Relaxed structures: Pnnm PtO2(110) on F-43m ZnS(110)

3 cells of PtO2(110) on 3 of ZnS(110), with [1-10] along [1-1-2]; the film is strained by +3.0% and −1.7% in the plane and +0.3% along its normal. The learned potential PET-MAD placed the film on the substrate, for up to three pairs of terminations. DFT then relaxed up to 6 Å on each side of the interface, with the rest of the substrate held and the rest of the film rigid, and the same atoms of each slab alone.

The strained slab of Pnnm PtO2(110) alone (84 O and 42 Pt atoms), relaxed in r2SCAN+rVV10:
126
Lattice="3.7975 5.3705 0 -7.595 5.3705 0 0 0 35.84" pbc="T T F"
O -1.915 1.638 7.068
O -4.447 3.429 7.068
O -6.978 5.218 7.068
O 0.552 2.442 8.041
O -1.98 4.232 8.041
O -4.511 6.022 8.041
O 2.008 4.5 8.158
O -0.524 6.291 8.158
O -3.056 8.081 8.158
Pt -0.619 0.785 8.286
Pt -3.151 2.575 8.286
Pt -5.683 4.365 8.286
Pt 0.014 4.367 8.345
Pt -2.518 6.157 8.345
Pt -5.049 7.948 8.345
O -1.813 1.783 9.549
O -4.344 3.573 9.549
O -6.876 5.363 9.549
O -0.263 3.969 10.309
O -2.795 5.759 10.309
O -5.326 7.549 10.309
O 2.331 4.955 11.175
O -0.2 6.745 11.174
O -2.732 8.536 11.175
Pt -1.995 1.523 11.508
Pt -4.527 3.313 11.508
Pt 1.171 3.311 11.535
Pt -7.059 5.103 11.508
Pt -1.36 5.102 11.535
Pt -3.892 6.892 11.535
O -0.001 1.657 11.822
O -2.533 3.447 11.822
O -5.064 5.237 11.822
O 0.093 4.47 12.745
O -2.439 6.26 12.745
O -4.971 8.05 12.745
O 1.6 6.611 13.492
O -0.931 8.402 13.492
O -3.463 10.192 13.492
O 0.441 2.275 14.415
O -2.091 4.065 14.415
O -4.622 5.855 14.415
Pt -0.73 0.625 14.718
Pt -3.262 2.415 14.718
Pt -5.793 4.205 14.718
Pt -0.098 4.206 14.718
Pt -2.629 5.996 14.718
Pt -5.161 7.786 14.718
O 1.896 4.347 15.03
O -0.636 6.137 15.03
O -3.168 7.927 15.03
O -1.796 1.799 15.946
O -4.328 3.589 15.946
O -6.86 5.379 15.946
O -0.289 3.94 16.693
O -2.82 5.73 16.693
O -5.352 7.52 16.693
O 2.35 4.974 17.616
O -0.182 6.764 17.616
O -2.714 8.554 17.616
Pt -1.986 1.535 17.919
Pt -4.518 3.325 17.919
Pt 1.178 3.324 17.919
Pt -7.05 5.115 17.919
Pt -1.353 5.114 17.919
Pt -3.885 6.904 17.919
O 0.007 1.676 18.231
O -2.525 3.466 18.231
O -5.056 5.256 18.231
O 0.112 4.498 19.147
O -2.419 6.288 19.147
O -4.951 8.078 19.147
O 1.62 6.639 19.894
O -0.912 8.429 19.894
O -3.443 10.22 19.894
O 0.461 2.302 20.817
O -2.071 4.093 20.817
O -4.603 5.883 20.817
Pt -0.71 0.653 21.12
Pt -3.242 2.443 21.12
Pt -5.774 4.233 21.12
Pt -0.078 4.234 21.12
Pt -2.61 6.024 21.12
Pt -5.141 7.814 21.12
O 1.915 4.375 21.432
O -0.616 6.165 21.432
O -3.148 7.955 21.432
O -1.776 1.827 22.348
O -4.308 3.617 22.348
O -6.84 5.407 22.348
O -0.269 3.968 23.095
O -2.801 5.758 23.095
O -5.332 7.548 23.095
O 2.347 4.982 24.027
O -0.184 6.772 24.027
O -2.716 8.562 24.027
Pt -1.985 1.542 24.319
Pt -4.517 3.332 24.319
Pt 1.178 3.328 24.321
Pt -7.048 5.122 24.319
Pt -1.354 5.118 24.321
Pt -3.886 6.908 24.321
O 0.016 1.686 24.63
O -2.516 3.476 24.63
O -5.047 5.267 24.63
O 0.091 4.477 25.557
O -2.44 6.267 25.557
O -4.972 8.058 25.557
O 1.614 6.641 26.263
O -0.917 8.431 26.263
O -3.449 10.222 26.263
Pt -0.183 4.103 27.519
Pt -2.714 5.893 27.519
Pt 2.977 5.884 27.533
Pt -5.246 7.683 27.519
Pt 0.445 7.674 27.533
Pt -2.086 9.464 27.533
O 0.348 2.166 27.557
O -2.184 3.956 27.557
O -4.715 5.746 27.557
O 1.814 4.24 27.801
O -0.718 6.03 27.801
O -3.25 7.82 27.801
O -2.034 1.481 28.746
O -4.566 3.271 28.746
O -7.097 5.061 28.746
